Relaxed structures: amorphous Hf43Si30Al27 oxide

A learned potential made each cell by melting and quenching, and DFT then relaxed it at 0 K.

A cell of the glass, with its volume free (Al10Hf15O65Si10), relaxed in r2SCAN+rVV10:
100
Lattice="10.7317 0 0 0 10.7317 0 0 0 10.7317" pbc="T T T"
O 8.292 8.95 0.053
O 0.126 1.209 0.181
O 3.717 4.551 0.351
O 7.829 6.103 0.63
O 4.602 2.117 0.711
Si 3.709 0.799 0.973
Hf 6.631 1.487 1.115
O 6.076 8.237 1.155
O 10.098 7.015 1.283
O 5.064 10.645 1.433
O 8.54 0.655 1.463
O 1.916 6.004 1.509
Hf 8.081 7.623 1.749
Si 4.895 9.062 1.912
O 3.307 8.91 2.055
O 2.644 0.978 2.203
Hf 3.81 5.145 2.318
Si 0.595 6.636 2.304
O 5.7 4.845 2.41
O 0.182 10.447 2.563
Si 9.372 0.092 2.784
O 6.479 1.593 3.008
O 3.212 3.479 3.077
O 1.039 7.95 3.142
O 8.565 9.429 3.155
Hf 1.832 9.666 3.382
Si 2.708 2.031 3.485
O 0.124 5.659 3.489
O 5.436 8.924 3.456
O 8.024 3.862 3.604
O 9.282 1.375 3.73
O 7.497 7.026 3.674
O 4.283 6.468 3.871
O 1.191 2.149 3.995
Hf 6.628 5.089 4.168
O 3.616 1.118 4.446
Si 4.55 7.947 4.448
Si 8.631 2.647 4.466
Hf 5.568 1.468 4.755
O 3.213 8.743 4.859
Hf 7.613 8.859 4.949
O 5.476 3.54 4.96
O 9.865 3.326 5.246
Al 0.478 5.857 5.175
Si 0.674 2.948 5.304
O 1.189 9.909 5.354
O 6.475 10.441 5.367
O 1.433 4.371 5.459
O 7.605 2.063 5.556
O 5.604 7.934 5.686
O 8.978 10.343 5.926
O 1.855 6.706 5.997
O 9.908 5.876 6.268
Al 2.063 8.479 6.304
O 6.976 5.089 6.355
O 0.854 1.979 6.577
O 3.405 3.399 6.583
Al 2.684 5.115 6.606
O 8.081 7.923 6.58
O 5.463 1.52 6.778
Hf 0.035 10.704 6.86
O 4.356 5.697 7.02
Hf 7.415 0.66 7.078
Hf 5.452 3.524 7.051
Hf 8.408 6.165 7.35
Al 5.261 8.583 7.26
O 0.652 8.822 7.497
O 3.465 8.551 7.563
O 6.322 9.803 7.944
Hf 2.389 2.55 8.14
O 7.221 2.603 8.121
O 1.954 4.72 8.195
O 9.162 0.377 8.282
O 1.472 0.647 8.39
O 5.995 7.327 8.424
Si 4.975 6.04 8.482
O 4.228 2.641 8.863
O 5.653 4.674 8.97
O 8.396 4.812 9.101
O 9.573 6.997 9.061
Al 0.154 8.133 9.05
Al 3.193 8.093 9.308
Si 7.796 3.344 9.427
O 3.782 6.432 9.484
O 1.601 7.379 9.686
Hf 6.415 9.097 9.893
O 1.653 3.08 9.99
O 0.076 9.606 10.023
Al 1.257 0.2 10.051
O 9.029 2.486 10.067
O 4.473 8.97 10.061
O 6.964 0.314 10.177
Hf 1.997 5.252 10.161
Hf 9.143 0.099 10.287
Al 4.9 3.495 10.251
Al 9.287 5.859 10.426
Al 10.7 2.928 10.503
O 2.874 0.14 10.559
O 6.684 3.199 10.671
O 10.659 4.717 10.669

A cell of the glass, with its volume free (Al8Hf15O64Si11), relaxed in r2SCAN+rVV10:
98
Lattice="10.6353 0 0 0 10.6353 0 0 0 10.6353" pbc="T T T"
Al 4.883 5.44 0.041
O 4.374 7.116 0.161
Si 5.722 0.72 0.279
Hf 1.64 4.79 0.523
O 7.08 10.449 0.54
Hf 9.638 2.915 0.562
O 2.363 0.919 0.888
Hf 9.257 7.079 0.951
O 9.123 4.847 1.08
Hf 3.79 8.629 1.17
O 9.87 0.955 1.343
O 7.791 2.788 1.587
O 0.76 3.122 1.593
O 5.511 1.514 1.687
O 7.427 6.803 1.656
O 8.797 9.215 1.741
O 5.221 4.973 1.754
O 1.905 8.69 1.95
Hf 7.307 4.858 2.067
Al 1.848 1.87 2.237
Al 7.114 9.497 2.31
O 2.168 5.519 2.376
O 5.395 9.09 2.399
Si 6.803 1.946 2.574
O 10.2 6.78 2.681
Al 3.889 5.426 2.84
O 3.783 7.25 2.946
O 7.531 0.552 3.147
Hf 9.956 10.477 3.09
O 2.84 3.019 3.167
O 1.199 0.52 3.267
Hf 1.47 7.362 3.261
O 6.498 3.154 3.626
O 7.361 8.425 3.772
O 3.824 0.569 4.022
O 7.885 5.277 3.957
Hf 5.452 7.679 4.078
O 10.251 8.82 4.132
O 4.894 5.506 4.327
Hf 8.883 7.207 4.446
O 9.558 1.205 4.492
Si 2.669 3.128 4.771
O 2.009 8.683 4.784
O 0.504 6.429 5.012
Hf 2.177 10.619 5.024
Al 7.892 0.87 5.17
O 6.19 1.129 5.241
Si 4.646 1.267 5.226
O 10.24 3.926 5.173
Hf 6.35 4.461 5.216
O 1.567 2.039 5.336
O 4.204 2.865 5.336
O 2.216 4.579 5.285
O 6.76 6.72 5.546
O 4.599 8.413 5.638
Al 10.274 2.284 5.723
Si 0.688 4.982 5.734
O 8.132 9.931 5.851
O 9.337 7.532 6.299
Hf 0.646 8.104 6.397
O 3.855 0.541 6.474
O 8.438 1.976 6.504
O 0.775 10.257 6.577
O 2.457 7.16 6.802
O 6.314 3.522 6.974
Si 3.902 7.756 7.007
Si 6.573 6.99 7.149
O 0.476 5.039 7.328
Si 7.764 9.774 7.38
O 0.042 2.169 7.508
O 5.02 6.644 7.484
O 7.431 5.776 7.69
O 6.639 0.277 7.816
O 7.02 8.399 7.779
Al 10.624 0.432 7.936
O 4.015 8.931 8.114
Hf 7.324 2.301 8.166
Al 10.426 3.774 8.27
O 0.647 8.193 8.349
O 9.071 10.137 8.326
Hf 4.527 0.12 8.359
O 8.656 3.957 8.794
O 2.797 0.879 8.905
Si 7.845 5.367 9.182
O 5.729 1.674 9.592
O 0.423 0.386 9.651
O 8.769 6.536 9.722
O 8.661 1.684 9.772
O 0.39 3.749 9.879
Si 0.948 8.12 9.886
Si 1.991 0.248 10.135
O 6.538 4.991 10.102
O 2.193 9.202 10.204
O 3.381 4.545 10.444
O 4.612 10.221 10.543
Hf 9.093 10.427 10.544
O 1.026 6.652 10.599
O 10.233 8.698 10.603

A cell of the glass, with its volume free (Al10Hf15O65Si10), relaxed in r2SCAN+rVV10:
100
Lattice="10.8543 0 0 0 10.8543 0 0 0 10.8543" pbc="T T T"
O 7.424 2.486 0.18
Si 7.576 4.119 0.409
O 3.104 7.305 0.535
O 4.072 10.843 0.514
O 6.805 0.011 0.61
O 0.543 6.836 0.695
Al 5.483 9.646 0.724
O 9.052 4.541 0.834
Al 9.856 7.515 1.228
O 2.89 4.983 1.385
Hf 1.683 8.581 1.355
O 9.473 0.155 1.486
Si 2.059 3.571 1.564
O 6.514 4.422 1.665
O 5.437 8.003 1.662
Hf 7.892 1.313 1.901
O 2.992 2.34 1.917
Hf 4.087 6.539 2.164
O 10.671 8.676 2.336
O 0.736 3.679 2.427
O 9.119 6.452 2.441
Hf 3.616 0.547 2.471
O 2.213 10.138 2.455
O 5.368 10.215 2.696
O 8.687 2.848 2.836
Hf 9.813 4.44 2.797
O 5.87 2.141 2.889
O 7.942 8.743 2.874
Si 5.925 3.812 3.092
O 2.454 7.432 3.087
Al 6.043 8.558 3.324
O 4.704 4.905 3.373
Hf 9.692 10.108 3.359
Si 8.292 7.299 3.566
O 7.935 0.377 3.671
O 0.056 0.76 3.838
O 6.8 6.765 3.81
O 4.582 7.522 4.183
O 0.413 5.473 4.315
Hf 6.073 0.619 4.437
O 4.025 0.663 4.547
O 6.565 3.955 4.601
Si 3.012 7.851 4.59
O 8.896 4.759 4.702
O 9.207 7.592 4.848
O 6.328 9.479 4.9
Al 1.796 5.064 5.3
O 2.756 9.246 5.287
Si 10.749 0.818 5.452
Hf 5.706 5.747 5.45
O 2.454 3.517 5.626
O 2.483 6.736 5.624
O 10.054 10.141 5.575
O 9.699 1.97 5.885
Hf 10.036 6.002 5.851
O 6.657 1.657 6.019
Hf 8.206 3.272 6.007
Hf 3.094 0.057 6.322
O 1.303 0.786 6.269
O 6.374 7.34 6.396
Si 6.535 8.915 6.435
O 4.129 5.23 6.573
O 1.004 5.398 6.892
O 4.137 1.657 7.003
O 6.925 4.907 6.955
Al 9.547 9.194 6.996
O 7.861 9.443 7.098
O 9.485 4.454 7.165
O 5.28 9.714 7.152
O 10.014 7.478 7.32
Hf 3.238 3.475 7.44
Al 5.822 1.891 7.603
Al 2.896 6.433 7.585
O 4.138 7.586 7.922
O 7.481 2.757 8.082
Al 0.087 4.483 8.113
O 1.087 3.054 8.311
O 5.191 3.515 8.291
Si 6.681 4.174 8.392
O 10.44 9.644 8.442
O 3.313 10.217 8.446
Si 4.494 9.011 8.467
O 2.922 5.018 8.801
O 1.843 7.272 8.875
O 5.63 0.975 9.114
Hf 10.81 7.753 9.225
O 8.613 0.49 9.415
O 3.001 1.945 9.443
O 0.044 5.564 9.456
Al 3.982 0.521 9.684
Si 1.461 2.342 9.735
O 7.048 4.799 9.848
O 5.261 9.133 9.862
Al 7.123 0.993 10.012
O 0.494 1.226 10.267
Hf 10.094 10.522 10.313
Hf 1.946 5.781 10.401
O 9.356 8.348 10.639
O 0.954 9.295 10.558
O 1.534 3.593 10.824

A cell of the glass, with its volume free (Al10Hf15O65Si10), relaxed in r2SCAN+rVV10:
100
Lattice="10.6127 0 0 0 10.6127 0 0 0 10.6127" pbc="T T T"
O 4.386 1.169 0.021
Hf 6.395 1.153 0.278
O 7.802 5.002 0.268
O 9.205 2.871 0.406
O 3.303 6.17 0.495
O 10.248 0.398 0.588
O 4.896 8.452 0.91
Hf 1.394 6.598 1.032
Si 9.328 1.54 1.291
O 8.547 7.127 1.409
O 5.613 5.821 1.474
O 7.881 0.766 1.617
Al 3.772 1.115 1.732
Al 4.265 7.057 1.79
O 1.385 4.885 2.192
Hf 7.426 5.367 2.198
O 2.596 7.778 2.241
O 5.479 1.104 2.437
O 3.402 2.682 2.414
O 2.886 10.443 2.392
O 0.482 9.353 2.563
O 0.15 6.83 2.656
O 7.148 8.797 2.698
O 9.703 2.008 2.767
Hf 9.37 8.461 2.907
Si 2.047 9.196 2.892
O 6.757 3.67 3.054
O 9.215 5.009 3.306
Al 2.301 3.706 3.384
Si 0.251 5.309 3.362
Hf 6.969 0.084 3.519
O 3.671 4.951 3.522
O 4.803 7.29 3.567
Hf 4.929 3.226 3.83
Si 6.253 8.005 3.881
O 8.907 10.25 3.937
O 0.598 3.75 4.035
O 7.178 6.593 4.001
Hf 9.318 2.993 4.378
O 2.226 9.016 4.521
O 9.344 7.768 4.74
O 5.987 9.377 4.714
O 2.983 3 4.913
Al 4.254 5.993 4.881
Al 8.747 6.074 4.94
O 0.243 5.866 4.979
O 7.581 1.417 5.154
O 5.302 4.535 5.342
O 10.281 1.718 5.513
O 8.286 4.404 5.505
O 5.08 1.856 5.605
Al 9.212 0.13 5.657
O 2.718 6.367 5.919
Si 1.769 9.698 5.891
O 2.203 0.643 6.039
Al 3.36 1.966 6.225
O 5.274 6.833 6.204
O 0.165 9.825 6.173
Si 1.15 6.106 6.304
Si 6.508 1.693 6.441
O 8.195 9.45 6.44
O 8.172 6.59 6.602
Al 9.212 8.035 6.627
Hf 6.722 5.143 6.674
O 0.261 7.285 7.026
O 2.389 8.918 7.178
Hf 0.529 1.398 7.344
O 6.934 3.02 7.263
O 1.065 4.814 7.293
O 6.295 0.443 7.411
O 9.203 0.827 7.432
Hf 3.916 7.506 7.558
O 2.791 2.162 7.919
Hf 7.879 10.236 8.318
O 10.461 2.906 8.505
O 6.981 5.013 8.633
O 4.468 5.842 8.611
O 9.179 8.437 8.598
Si 0.324 4.453 8.709
O 2.267 6.952 8.765
Hf 0.829 8.409 8.79
O 4.777 8.724 8.805
O 0.684 10.587 8.781
O 9.489 5.128 8.966
Hf 8.176 3.36 9.365
O 7.858 1.324 9.482
Al 2.958 5.399 9.515
Al 3.263 2.222 9.653
O 3.857 3.856 9.91
O 1.327 4.79 9.926
O 6.627 7.236 9.888
Hf 8.621 6.748 10.04
Hf 5.634 5.035 10.15
Si 5.671 8.544 10.141
O 6.69 9.838 10.098
O 0.024 7.197 10.293
Si 1.039 0.169 10.414
O 6.345 3.099 10.378
O 1.6 9.257 10.54
O 1.939 1.487 10.586
